Relaxed structures: Ibam Ba2ZnSb2(110) on P4/mmm Ca3BN3(100)

1 cell of Ba2ZnSb2(110) on 2 of Ca3BN3(100), with [001] along [010]; the film is strained by +1.9% and +1.7% in the plane and −1.1% along its normal. The learned potential PET-MAD placed the film on the substrate, for up to three pairs of terminations. DFT then relaxed up to 6 Å on each side of the interface, with the rest of the substrate held and the rest of the film rigid, and the same atoms of each slab alone.

The strained slab of Ibam Ba2ZnSb2(110) alone (16 Ba, 16 Sb and 8 Zn atoms), relaxed in r2SCAN+rVV10:
40
Lattice="-7.0891 0 0 -3.5446 -8.0988 0 0 0 38.4" pbc="T T F"
Ba -4.27 -4.319 7.109
Sb -7.817 -4.335 7.659
Ba -7.815 -7.639 8.791
Sb -4.272 -7.004 9.11
Zn -6.092 -4.961 9.715
Zn -2.448 -4.962 9.716
Sb -4.269 -2.858 10.225
Ba -7.815 -2.192 10.543
Sb -7.814 -5.673 11.737
Ba -4.27 -5.734 12.433
Ba -4.269 -0.857 13.261
Sb -0.726 -0.905 14.007
Ba -7.814 -4.361 15.023
Sb -4.27 -3.711 15.431
Zn -6.049 -1.63 16.023
Zn -2.49 -1.635 16.026
Sb -7.814 -7.652 16.617
Ba -4.27 -7.002 17.026
Sb -7.813 -2.36 18.042
Ba -4.27 -2.408 18.787
Ba -7.813 -5.63 19.615
Sb -4.27 -5.678 20.361
Ba -0.725 -1.035 21.378
Sb -4.27 -0.386 21.786
Zn -9.594 -6.403 22.377
Zn -6.035 -6.408 22.38
Sb -7.814 -4.326 22.971
Ba -4.27 -3.676 23.38
Sb -4.269 -7.133 24.396
Ba -7.814 -7.181 25.142
Ba -7.814 -2.304 25.969
Sb -4.271 -2.372 26.673
Ba -4.27 -5.882 27.834
Sb -7.814 -5.161 28.171
Zn -5.982 -3.087 28.67
Zn -2.562 -3.086 28.669
Sb -0.727 -1.06 29.291
Ba -4.27 -0.393 29.591
Sb -4.27 -3.688 30.742
Ba -7.817 -3.728 31.289
